Relaxed structures from a DFT study of interstitial H in amorphous Ga-Zn oxide (Ga:Zn = 2:1)

They can include metastable forms and reference structures, such as a clean host or a free molecule. Learned potentials proposed many of the starting structures, and made any amorphous part.

A periodic cell (Ga48HO96Zn24, charge +1), relaxed in r2SCAN:
169
Lattice="12.835 0 0 0 12.835 0 0 0 12.835" pbc="T T T"
Ga 4.976 2.153 0.007
O 1.126 12.83 0.021
Ga 9.147 8.008 0.066
O 1.406 9.978 0.238
Ga 10.912 3.181 0.274
O 3.738 8.244 0.393
O 6.685 2.552 0.537
O 9.226 3.663 0.456
O 11.571 12.101 0.545
O 8.982 0.31 0.621
O 9.361 9.825 0.647
Ga 1.876 1.457 0.739
O 3.007 5.384 0.735
O 10.827 7.228 0.836
Ga 3.249 9.954 0.859
O 5.615 5.817 0.973
O 0.695 7.015 1.012
Ga 0.259 11.175 1.133
O 3.602 1.822 1.177
Ga 7.558 1.148 1.511
Ga 4.06 6.858 1.519
O 8.52 7.005 1.549
O 6.183 12.806 1.571
O 12.031 9.774 1.907
Zn 10.626 0.372 1.975
O 11.146 2.453 1.984
H 5.111 4.405 1.994
Zn 1.579 5.539 1.98
Ga 6.873 6.627 2.087
Ga 0.075 8.204 2.268
Ga 10.24 10.011 2.278
O 1.152 1.698 2.497
Ga 10.138 6.897 2.601
O 5.527 7.832 2.559
O 3.658 10.553 2.572
O 0.036 4.715 2.664
O 4.989 3.907 2.834
O 1.07 11.636 2.769
O 8.149 2.151 2.91
Ga 12.667 2.943 2.939
Zn 5.039 12.037 2.933
O 9.846 11.656 2.95
Zn 3.571 2.266 3.069
Zn 9.621 3.398 3.051
O 3.145 6.345 3.126
O 1.557 8.661 3.28
O 11.854 7.264 3.441
O 9.599 8.649 3.358
Zn 6.851 3.489 3.452
O 10.221 5.239 3.53
O 7.212 5.435 3.474
Ga 0.578 0.294 3.706
Ga 2.154 10.356 3.669
O 4.539 0.845 3.838
O 11.603 0.592 3.883
Ga 5.651 9.019 3.951
O 6.149 10.792 4.01
Ga 4.016 5.006 4.074
O 2.792 3.635 4.216
Ga 12.117 5.646 4.288
Zn 2.001 7.321 4.577
Ga 10.173 12.009 4.734
O 12.618 3.076 4.796
O 7.08 8.059 4.841
Ga 8.733 8.934 4.959
O 9.625 3.072 5.133
O 0.996 5.657 5.103
Ga 6.791 6.206 5.092
O 6.612 2.786 5.232
O 4.342 9.005 5.216
O 1.347 0.562 5.322
O 8.686 10.764 5.315
Ga 5.401 1.339 5.369
Ga 1.366 3.831 5.364
O 4.997 5.855 5.361
O 2.166 10.623 5.437
Zn 9.663 4.957 5.536
Zn 11.215 1.88 5.569
Ga 6.973 11.352 5.583
O 11.497 11.268 5.737
O 9.514 0.584 5.827
Ga 8.204 2.006 5.852
O 6.852 0.326 5.977
O 11.313 5.77 6.049
O 7.979 5.534 6.303
Ga 3.96 10.532 6.253
O 4.275 12.353 6.271
Ga 2.864 0.681 6.363
O 4.05 2.124 6.395
O 2.503 7.315 6.434
O 9.576 8.394 6.449
Zn 4.408 7.506 6.451
O 12.625 8.537 6.586
Zn 0.132 12.324 6.566
Zn 11.053 9.683 6.728
Zn 1.465 9.334 6.908
O 5.995 10.587 7.028
O 1.857 3.919 7.119
O 11.873 1.01 7.271
Ga 12.015 6.967 7.275
Ga 1.978 5.785 7.358
Zn 9.981 12.815 7.613
O 8.104 2.842 7.66
Zn 9.047 7.274 7.845
O 3.075 10.084 7.827
Ga 7.497 4.625 7.884
Zn 5.82 12.43 7.891
O 1.96 0.512 7.974
Zn 4.731 2.993 7.985
O 5.565 7.477 7.957
O 0.511 11.041 8.035
O 5.712 4.594 8.335
O 0.507 6.265 8.382
Zn 6.049 9.267 8.474
O 10.427 10.988 8.457
Zn 1.836 2.501 8.568
O 10.855 7.584 8.588
O 7.964 12.534 8.581
Ga 2.305 11.598 8.678
O 5.954 1.45 8.755
O 8.279 5.945 8.915
O 3.044 6.007 8.862
Ga 7.858 1.566 9.048
Ga 4.867 6.116 8.994
Ga 11.825 1.436 9.065
O 10.001 1.3 9.189
O 4.209 12.205 9.263
Ga 12.07 11.069 9.361
O 3.5 2.529 9.489
O 7.78 9.634 9.528
Ga 8.813 11.146 9.487
O 0.146 2.748 9.6
Ga 4.509 1.08 9.928
Ga 1.435 6.531 10.021
O 12.308 12.74 10.175
Ga 11.313 7.964 10.288
O 5.192 9.355 10.376
O 2.033 11.007 10.421
O 12.27 9.625 10.531
Zn 8.183 6.532 10.721
O 2.168 8.105 10.666
Zn 3.998 10.908 10.704
O 4.943 6.413 10.822
O 8.074 2.009 10.853
O 1.624 4.902 10.907
O 12.594 6.89 11.038
O 9.602 11.789 11.05
Zn 9.675 0.933 11.145
Ga 0.301 3.609 11.202
O 9.793 7.609 11.199
Ga 6.87 9.407 11.182
Ga 1.217 9.576 11.215
Zn 4.013 8.041 11.293
O 7.33 4.896 11.47
O 5.026 0.802 11.645
O 11.385 1.843 11.894
Ga 12.346 0.241 11.997
O 4.571 3.753 11.952
Ga 5.663 5.287 12.038
O 7.396 7.889 12.029
Ga 7.898 3.302 12.132
O 7.143 10.98 12.091
Ga 2.819 4.278 12.16
O 1.547 2.882 12.442
O 12.002 4.503 12.401
O 4.131 11.036 12.585
Ga 8.835 11.423 12.691
Zn 5.686 12.082 12.715
Ga 12.19 6.378 12.763

A periodic cell (Ga48HO96Zn24, charge +1), relaxed in HSE06:
169
Lattice="12.835 0 0 0 12.835 0 0 0 12.835" pbc="T T T"
O 1.133 0.01 0.018
Ga 4.973 2.156 0.001
Ga 9.146 8.014 0.062
O 1.404 9.99 0.228
Ga 10.916 3.177 0.267
O 9.235 3.663 0.42
O 3.735 8.251 0.404
O 6.688 2.537 0.512
O 11.587 12.109 0.544
O 9.365 9.828 0.644
O 8.972 0.292 0.651
Ga 1.878 1.466 0.74
O 3.004 5.395 0.745
O 10.81 7.207 0.829
Ga 3.244 9.963 0.852
O 5.612 5.826 0.977
O 0.674 7.011 1.015
Ga 0.253 11.169 1.132
O 3.599 1.844 1.174
Ga 7.551 1.15 1.51
Ga 4.059 6.864 1.523
O 8.511 7.025 1.551
O 6.17 12.819 1.575
O 12.024 9.765 1.891
Zn 10.625 0.36 1.978
O 11.149 2.464 1.979
H 5.118 4.422 1.995
Zn 1.574 5.553 1.991
Ga 6.871 6.634 2.087
Ga 0.066 8.203 2.267
Ga 10.238 10.004 2.276
O 1.145 1.695 2.492
Ga 10.127 6.896 2.593
O 5.531 7.837 2.563
O 3.632 10.568 2.562
O 0.034 4.708 2.666
O 4.992 3.923 2.83
O 1.046 11.629 2.771
O 8.143 2.173 2.887
Ga 12.667 2.94 2.94
Zn 5.034 12.039 2.94
O 9.863 11.643 2.963
Zn 3.586 2.279 3.069
Zn 9.636 3.389 3.055
O 3.154 6.351 3.128
O 1.539 8.659 3.284
O 11.838 7.267 3.426
O 9.598 8.648 3.359
Zn 6.847 3.496 3.454
O 10.218 5.244 3.531
O 7.216 5.443 3.469
Ga 0.572 0.296 3.7
Ga 2.138 10.353 3.657
O 4.533 0.849 3.848
O 11.604 0.598 3.878
Ga 5.661 9.011 3.96
O 6.139 10.785 4.015
Ga 4.023 5.016 4.072
O 2.805 3.648 4.225
Ga 12.104 5.656 4.272
Zn 1.995 7.318 4.581
Ga 10.155 12.001 4.744
O 12.645 3.055 4.793
O 7.091 8.055 4.838
Ga 8.736 8.935 4.958
O 9.632 3.065 5.134
O 0.976 5.664 5.068
Ga 6.807 6.205 5.087
O 6.623 2.767 5.223
O 4.363 8.999 5.231
O 1.356 0.521 5.311
O 8.667 10.761 5.304
Ga 5.404 1.336 5.368
Ga 1.366 3.859 5.352
O 5.019 5.852 5.35
O 2.175 10.592 5.424
Zn 9.675 4.948 5.54
Zn 11.224 1.874 5.565
Ga 6.959 11.345 5.587
O 11.48 11.27 5.743
O 9.504 0.581 5.826
Ga 8.211 2.007 5.856
O 6.839 0.314 5.982
O 11.32 5.774 6.047
O 7.984 5.527 6.301
Ga 3.952 10.52 6.251
O 4.267 12.335 6.264
Ga 2.866 0.669 6.351
O 4.059 2.104 6.402
O 2.518 7.273 6.429
Zn 4.419 7.488 6.45
O 9.57 8.403 6.451
O 12.627 8.531 6.604
Zn 0.12 12.328 6.566
Zn 11.056 9.676 6.726
Zn 1.453 9.356 6.91
O 5.995 10.589 7.037
O 1.861 3.932 7.106
O 11.874 1.014 7.275
Ga 12.031 6.954 7.279
Ga 2.001 5.778 7.389
Zn 9.978 12.827 7.621
O 8.093 2.84 7.659
Zn 9.069 7.262 7.845
O 3.065 10.093 7.824
Ga 7.499 4.627 7.882
Zn 5.796 12.434 7.875
O 1.965 0.512 7.961
Zn 4.741 2.985 7.993
O 5.558 7.477 7.971
O 0.507 11.05 8.037
O 5.716 4.598 8.329
O 0.523 6.264 8.39
Zn 6.049 9.266 8.484
O 10.429 10.996 8.473
Zn 1.841 2.5 8.558
O 10.869 7.563 8.59
O 7.988 12.548 8.58
Ga 2.301 11.605 8.674
O 5.952 1.438 8.761
O 8.285 5.936 8.913
O 3.054 6.005 8.885
Ga 7.849 1.566 9.044
Ga 4.876 6.115 9.006
Ga 11.835 1.439 9.065
O 10.017 1.325 9.182
O 4.199 12.209 9.263
Ga 12.072 11.073 9.364
O 3.504 2.519 9.482
O 7.773 9.657 9.54
Ga 8.815 11.156 9.491
O 0.155 2.746 9.607
Ga 4.505 1.075 9.93
Ga 1.436 6.533 10.035
O 12.302 12.741 10.179
Ga 11.316 7.96 10.286
O 5.193 9.355 10.387
O 2.025 11.002 10.409
O 12.274 9.62 10.519
Zn 8.199 6.515 10.727
O 2.166 8.106 10.677
Zn 3.989 10.903 10.696
O 8.08 2.011 10.838
O 4.951 6.411 10.829
O 1.629 4.909 10.92
O 12.593 6.891 11.043
Zn 9.687 0.94 11.119
O 9.582 11.801 11.058
Ga 0.311 3.617 11.2
O 9.8 7.609 11.199
Ga 6.869 9.415 11.187
Ga 1.214 9.577 11.21
Zn 4.015 8.036 11.303
O 7.321 4.892 11.478
O 5.013 0.806 11.646
O 11.385 1.834 11.899
Ga 12.358 0.246 11.999
O 4.562 3.761 11.966
Ga 5.661 5.286 12.047
O 7.41 7.897 12.018
Ga 7.9 3.297 12.118
O 7.138 10.974 12.113
Ga 2.815 4.286 12.18
O 1.545 2.892 12.447
O 12.004 4.499 12.392
O 4.13 11.031 12.575
Ga 8.826 11.426 12.697
Zn 5.679 12.084 12.723
Ga 12.179 6.372 12.76

A periodic cell (Ga48HO96Zn24, charge -1), relaxed in r2SCAN:
169
Lattice="12.835 0 0 0 12.835 0 0 0 12.835" pbc="T T T"
Ga 4.899 2.263 0.02
Ga 9.152 8.006 0.046
O 1.221 12.517 0.126
Ga 10.803 3.135 0.254
O 1.384 9.838 0.275
O 4.092 8.639 0.401
O 6.64 2.515 0.54
O 9.147 3.718 0.459
O 11.607 12.237 0.55
O 8.9 0.264 0.653
O 9.346 9.816 0.668
Ga 1.851 1.25 0.772
O 10.871 7.213 0.814
Ga 3.219 10.166 0.827
H 2.067 4.126 0.921
O 5.718 5.95 0.956
O 0.758 6.874 0.985
O 3.517 1.801 1.139
Ga 0.228 11.164 1.103
Ga 4.235 7.096 1.394
Ga 7.5 1.144 1.534
O 8.57 7.041 1.568
O 6.151 12.78 1.623
O 12.015 9.71 1.815
Zn 10.577 0.365 1.942
O 11.061 2.426 1.986
Zn 1.6 5.446 2.044
Ga 6.939 6.587 2.116
Ga 0.123 8.161 2.169
Ga 10.252 9.988 2.289
O 1.038 1.597 2.472
O 12.784 4.672 2.595
Ga 10.164 6.914 2.592
O 5.622 7.847 2.625
O 3.564 10.667 2.587
O 5.002 3.779 2.793
O 3.197 6.275 2.793
O 8.129 2.137 2.924
Ga 12.618 2.901 2.908
O 0.91 11.54 2.85
Zn 3.696 2.317 3.027
O 9.88 11.632 2.966
Zn 4.993 12.034 2.971
Zn 9.574 3.41 3.06
O 1.57 8.613 3.259
Zn 6.767 3.472 3.367
O 11.89 7.258 3.378
O 9.633 8.652 3.415
O 10.214 5.254 3.539
O 7.312 5.412 3.495
Ga 0.505 0.252 3.728
Ga 2.096 10.334 3.681
Ga 4.11 4.976 3.822
O 4.45 0.807 3.896
O 11.541 0.593 3.962
Ga 5.704 9.02 4.004
O 6.144 10.8 4.037
O 2.727 3.71 4.069
Ga 12.086 5.62 4.228
Zn 1.954 7.306 4.58
Ga 10.186 12.035 4.747
O 12.626 3.079 4.772
O 7.107 8.058 4.91
O 0.971 5.671 4.958
Ga 8.752 8.943 5.011
O 9.634 3.08 5.149
Ga 6.8 6.185 5.078
O 6.629 2.798 5.228
O 4.982 5.891 5.187
O 4.31 9.006 5.182
O 1.309 0.519 5.327
Ga 5.398 1.387 5.343
Ga 1.387 3.873 5.292
O 8.673 10.776 5.34
Zn 9.661 4.97 5.541
O 2.126 10.564 5.457
Zn 11.22 1.903 5.596
Ga 6.956 11.359 5.613
O 11.46 11.281 5.817
O 9.47 0.58 5.852
Ga 8.202 2.02 5.857
O 6.801 0.328 5.987
O 11.333 5.764 6.037
Ga 2.843 0.667 6.33
O 7.981 5.538 6.318
Zn 4.406 7.452 6.34
Ga 3.927 10.5 6.266
O 4.225 12.315 6.321
O 4.013 2.122 6.358
O 2.511 7.204 6.427
O 9.574 8.409 6.518
O 12.619 8.511 6.63
Zn 0.115 12.351 6.635
Zn 11.056 9.683 6.806
Zn 1.414 9.366 6.965
O 5.956 10.569 7.034
O 1.844 3.915 7.068
O 11.836 1.029 7.301
Ga 12.041 6.916 7.3
Ga 2.043 5.733 7.444
Zn 9.963 12.766 7.609
O 8.097 2.836 7.674
O 3.038 10.068 7.848
O 1.912 0.488 7.943
Zn 4.686 2.998 7.95
Ga 7.486 4.613 7.885
Zn 9.041 7.256 7.894
O 5.526 7.503 7.86
Zn 5.754 12.43 7.887
O 0.46 11.036 8.095
O 5.676 4.607 8.218
O 0.539 6.212 8.418
Zn 1.751 2.471 8.541
Zn 5.959 9.265 8.509
O 10.405 10.97 8.523
O 10.869 7.497 8.612
O 7.874 12.493 8.594
O 5.912 1.46 8.73
Ga 2.283 11.594 8.704
O 8.224 5.938 8.943
Ga 4.909 6.145 8.944
O 3.072 5.917 8.975
Ga 11.742 1.426 9.109
Ga 7.822 1.543 9.055
O 9.922 1.213 9.18
O 4.145 12.225 9.296
O 3.44 2.522 9.415
O 0.042 2.801 9.528
Ga 8.742 11.114 9.494
Ga 12.046 11.091 9.465
O 7.697 9.612 9.558
Ga 4.471 1.115 9.923
Ga 1.412 6.436 10.104
O 12.305 12.78 10.239
Ga 11.285 7.908 10.321
O 5.104 9.404 10.401
O 1.984 10.952 10.429
O 5.335 6.617 10.645
O 12.24 9.579 10.562
O 2.139 8.049 10.658
O 8.029 2.019 10.849
Zn 7.961 6.531 10.755
Zn 3.946 10.929 10.767
O 1.572 4.775 11.044
O 12.571 6.822 11.062
O 9.491 11.725 11.074
Zn 9.576 0.856 11.177
Ga 0.258 3.48 11.224
O 9.737 7.558 11.18
Ga 6.769 9.411 11.221
Ga 1.198 9.512 11.239
Zn 3.975 7.924 11.353
O 7.163 4.865 11.48
O 5.062 0.938 11.62
O 11.135 1.802 11.86
O 4.413 3.836 12.028
Ga 5.486 5.418 12.048
Ga 12.513 0.464 12.063
Ga 7.809 3.319 12.138
O 7.394 7.946 12.082
O 7.025 10.974 12.162
O 0.884 2.086 12.254
O 11.974 4.419 12.421
Ga 2.789 4.639 12.418
O 3.528 6.262 12.607
O 3.926 11.415 12.598
Ga 8.734 11.39 12.726
Zn 5.63 12.201 12.71
Ga 12.186 6.264 12.782

A periodic cell (Ga48HO96Zn24, charge -1), relaxed in HSE06:
169
Lattice="12.835 0 0 0 12.835 0 0 0 12.835" pbc="T T T"
Ga 4.896 2.262 0.015
Ga 9.153 8.013 0.047
O 1.222 12.529 0.13
Ga 10.808 3.135 0.251
O 1.383 9.854 0.262
O 9.155 3.717 0.431
O 4.074 8.63 0.417
O 6.64 2.503 0.52
O 11.618 12.245 0.551
O 8.891 0.251 0.676
O 9.351 9.821 0.666
Ga 1.846 1.26 0.774
O 10.859 7.199 0.812
Ga 3.216 10.166 0.822
H 2.057 4.114 0.906
O 5.723 5.963 0.954
O 0.738 6.875 0.987
O 3.509 1.819 1.133
Ga 0.229 11.169 1.1
Ga 4.236 7.092 1.403
Ga 7.495 1.147 1.533
O 8.566 7.062 1.572
O 6.142 12.791 1.624
O 12.014 9.71 1.804
Zn 10.576 0.358 1.94
O 11.066 2.437 1.985
Zn 1.596 5.455 2.035
Ga 6.94 6.595 2.115
Ga 0.115 8.164 2.168
Ga 10.255 9.986 2.287
O 1.031 1.596 2.471
O 12.789 4.669 2.608
Ga 10.158 6.915 2.588
O 5.624 7.847 2.63
O 3.541 10.682 2.575
O 5.003 3.786 2.802
O 3.199 6.271 2.797
O 8.124 2.157 2.905
Ga 12.621 2.902 2.909
O 0.895 11.54 2.85
Zn 3.706 2.323 3.025
O 9.896 11.623 2.975
Zn 4.991 12.034 2.975
Zn 9.586 3.405 3.065
O 1.557 8.612 3.259
Zn 6.767 3.481 3.375
O 11.881 7.262 3.37
O 9.638 8.654 3.415
O 10.216 5.262 3.54
O 7.318 5.42 3.489
Ga 0.501 0.254 3.726
Ga 2.083 10.334 3.668
Ga 4.109 4.978 3.827
O 4.455 0.813 3.898
O 11.54 0.593 3.964
Ga 5.71 9.013 4.01
O 6.136 10.792 4.039
O 2.739 3.713 4.088
Ga 12.08 5.633 4.22
Zn 1.951 7.304 4.581
O 12.645 3.06 4.77
Ga 10.177 12.036 4.751
O 0.959 5.672 4.944
O 7.117 8.055 4.903
Ga 8.755 8.947 5.006
Ga 6.812 6.185 5.071
O 6.639 2.776 5.223
O 9.639 3.08 5.154
O 5 5.888 5.179
O 4.33 9.001 5.196
O 1.316 0.489 5.32
Ga 5.402 1.379 5.344
Ga 1.384 3.886 5.287
O 8.659 10.774 5.327
O 2.133 10.539 5.441
Zn 9.671 4.969 5.543
Zn 11.225 1.902 5.593
Ga 6.945 11.351 5.615
O 11.444 11.288 5.824
O 9.458 0.581 5.85
Ga 8.21 2.027 5.863
O 6.786 0.312 5.996
O 11.338 5.771 6.036
Ga 2.845 0.659 6.324
O 7.982 5.53 6.313
Zn 4.413 7.438 6.34
Ga 3.919 10.49 6.262
O 4.215 12.3 6.308
O 4.024 2.102 6.368
O 2.525 7.167 6.416
O 9.565 8.42 6.518
O 12.614 8.512 6.646
Zn 0.101 12.361 6.636
Zn 11.051 9.685 6.806
Zn 1.392 9.401 6.963
O 5.956 10.571 7.041
O 1.841 3.92 7.061
O 11.832 1.035 7.305
Ga 12.047 6.914 7.304
Ga 2.048 5.727 7.453
Zn 9.951 12.78 7.617
O 8.087 2.837 7.676
O 3.027 10.081 7.842
O 1.918 0.491 7.936
Ga 7.484 4.617 7.884
Zn 9.054 7.255 7.897
O 5.515 7.498 7.874
Zn 5.739 12.436 7.87
Zn 4.695 2.989 7.96
O 0.457 11.051 8.096
O 5.678 4.609 8.22
O 0.545 6.215 8.418
Zn 1.757 2.473 8.538
Zn 5.959 9.262 8.514
O 10.407 10.98 8.538
O 10.876 7.487 8.615
O 7.901 12.508 8.593
O 5.913 1.449 8.74
Ga 2.282 11.603 8.7
O 8.231 5.932 8.938
O 3.07 5.914 8.979
Ga 4.906 6.14 8.954
Ga 11.749 1.43 9.111
Ga 7.817 1.545 9.054
O 9.934 1.238 9.179
O 4.139 12.229 9.294
O 3.445 2.512 9.416
O 0.049 2.797 9.536
Ga 8.745 11.124 9.499
Ga 12.048 11.096 9.467
O 7.695 9.633 9.565
Ga 4.471 1.108 9.926
Ga 1.412 6.435 10.105
O 12.301 12.782 10.243
Ga 11.29 7.907 10.319
O 5.11 9.395 10.408
O 1.981 10.946 10.415
O 12.245 9.577 10.551
O 5.312 6.6 10.657
O 2.134 8.044 10.667
O 8.031 2.021 10.84
Zn 7.994 6.511 10.762
Zn 3.942 10.918 10.751
O 1.572 4.777 11.046
O 12.57 6.821 11.061
O 9.475 11.737 11.082
Zn 9.587 0.865 11.158
Ga 0.262 3.482 11.227
O 9.752 7.557 11.187
Ga 6.773 9.414 11.222
Ga 1.198 9.513 11.233
Zn 3.97 7.914 11.37
O 7.165 4.864 11.486
O 5.046 0.934 11.623
O 11.141 1.799 11.868
O 4.417 3.839 12.035
Ga 12.518 0.467 12.064
Ga 7.81 3.314 12.129
Ga 5.493 5.414 12.056
O 7.411 7.949 12.065
O 7.026 10.966 12.174
O 0.879 2.09 12.258
O 11.974 4.419 12.417
Ga 2.794 4.639 12.411
O 3.523 6.255 12.63
O 3.938 11.389 12.583
Ga 8.728 11.393 12.731
Zn 5.627 12.196 12.717
Ga 12.177 6.264 12.777

A periodic cell (Ga48HO96Zn24, charge +1), relaxed in r2SCAN:
169
Lattice="12.835 0 0 0 12.835 0 0 0 12.835" pbc="T T T"
Ga 5.061 2.12 0.146
Ga 9.171 8.013 0.064
O 1.086 12.757 0.075
O 1.376 9.97 0.226
Ga 10.909 3.175 0.309
O 3.67 8.293 0.413
O 9.248 3.73 0.453
O 2.888 4.769 0.512
O 11.526 12.087 0.545
O 6.771 2.553 0.589
O 8.986 0.301 0.669
Ga 1.876 1.421 0.706
O 9.401 9.819 0.653
O 10.876 7.224 0.837
Ga 3.194 10.03 0.849
O 5.524 6.024 0.928
H 3.633 4.416 1.024
O 0.768 6.979 0.959
Ga 0.242 11.183 1.136
O 3.587 1.769 1.177
O 8.554 7.001 1.536
O 6.114 0.075 1.609
Ga 7.591 1.142 1.568
Ga 4.212 7.16 1.687
Zn 1.651 5.464 1.819
O 12.063 9.744 1.905
Zn 10.635 0.373 2.002
O 11.131 2.467 2.02
Ga 6.902 6.594 2.047
Ga 0.134 8.172 2.225
Ga 10.278 9.993 2.29
O 1.094 1.69 2.438
Ga 10.173 6.898 2.599
O 5.66 7.951 2.598
O 3.636 10.595 2.566
O 0.094 4.742 2.658
O 4.954 3.816 2.771
O 1.038 11.623 2.796
Ga 12.679 2.978 2.929
O 8.156 2.15 2.972
O 3.172 6.293 2.962
O 9.861 11.634 2.959
Zn 5.003 12.075 2.977
Zn 3.678 2.304 3.057
Zn 9.6 3.42 3.088
O 1.622 8.639 3.244
Zn 6.739 3.468 3.339
O 7.229 5.432 3.439
O 11.905 7.266 3.419
O 9.622 8.639 3.376
O 10.248 5.249 3.533
Ga 0.578 0.316 3.696
Ga 2.147 10.356 3.679
O 11.596 0.589 3.905
Ga 4.098 4.933 3.936
O 4.438 0.814 3.955
Ga 5.739 9.088 4.037
O 6.166 10.87 4.049
O 2.761 3.653 4.183
Ga 12.153 5.649 4.277
Zn 2.036 7.275 4.529
Ga 10.165 12.023 4.736
O 12.62 3.105 4.788
O 7.111 8.071 4.895
Ga 8.759 8.95 4.978
O 1.019 5.673 5.139
Ga 6.793 6.199 5.052
O 6.608 2.829 5.208
O 9.634 3.1 5.172
O 4.98 5.911 5.247
O 4.367 9.049 5.225
O 1.335 0.568 5.33
O 8.677 10.781 5.34
Ga 5.39 1.416 5.394
Ga 1.389 3.832 5.359
O 2.167 10.62 5.447
Zn 9.672 4.991 5.543
Zn 11.214 1.903 5.56
Ga 6.98 11.411 5.639
O 11.475 11.271 5.745
O 9.478 0.595 5.816
Ga 8.188 2.043 5.837
O 6.819 0.38 6.034
O 11.326 5.8 6.029
O 7.966 5.547 6.295
Ga 3.954 10.554 6.285
Ga 2.849 0.716 6.368
O 2.511 7.358 6.404
Zn 4.423 7.502 6.407
O 4.244 12.373 6.372
O 4.038 2.162 6.465
O 9.588 8.406 6.473
Zn 0.109 12.323 6.536
O 12.619 8.579 6.642
Zn 11.041 9.705 6.755
Zn 1.484 9.333 6.922
O 1.865 3.931 7.126
O 5.987 10.622 7.058
O 11.854 1.008 7.25
Ga 1.963 5.817 7.311
Ga 12.005 6.986 7.272
Zn 9.97 0.001 7.589
O 8.051 2.861 7.667
Zn 9.027 7.278 7.849
Ga 7.466 4.647 7.874
O 5.542 7.518 7.95
O 3.059 10.13 7.862
Zn 5.745 12.483 7.929
O 1.985 0.607 8.019
Zn 4.696 3.038 8.038
O 0.502 11.109 8.047
O 5.677 4.632 8.338
O 0.51 6.288 8.359
Zn 6.049 9.294 8.491
O 10.392 11.027 8.467
Zn 1.793 2.549 8.579
O 10.834 7.542 8.597
O 7.858 12.579 8.637
Ga 2.281 11.656 8.698
O 5.864 1.547 8.825
O 3.032 5.997 8.834
O 8.226 5.968 8.92
Ga 11.797 1.433 9.042
Ga 4.848 6.168 8.987
Ga 7.805 1.609 9.065
O 9.971 1.291 9.166
O 4.163 12.291 9.327
Ga 12.048 11.085 9.363
O 0.059 2.795 9.536
Ga 8.775 11.203 9.499
O 7.76 9.68 9.552
O 3.388 2.657 9.772
Ga 4.482 1.143 10.04
Ga 1.437 6.49 10.008
O 12.288 12.754 10.185
Ga 11.319 7.937 10.283
O 5.182 9.37 10.407
O 2.019 11.007 10.428
O 12.262 9.61 10.503
Zn 8.171 6.548 10.734
O 2.153 8.079 10.671
Zn 3.984 10.921 10.705
O 1.6 4.818 10.826
O 4.89 6.406 10.82
O 8.088 2.079 10.852
O 12.592 6.84 11.022
Zn 9.665 0.967 11.129
O 9.582 11.828 11.06
Ga 0.247 3.557 11.19
O 9.804 7.588 11.205
Ga 6.866 9.439 11.209
Ga 1.206 9.563 11.198
Zn 3.994 8.045 11.312
Ga 2.949 3.783 11.536
O 7.323 4.967 11.559
O 5.072 0.817 11.713
O 11.378 1.85 11.907
O 4.746 3.67 11.93
Ga 12.332 0.236 12.012
O 7.411 7.921 12.037
O 1.574 2.571 12.117
Ga 5.625 5.323 12.07
Ga 7.901 3.352 12.154
O 7.157 10.985 12.163
O 12.07 4.46 12.468
O 4.125 11.071 12.584
Ga 8.873 11.427 12.718
Ga 12.216 6.348 12.757
Zn 5.699 12.079 12.768
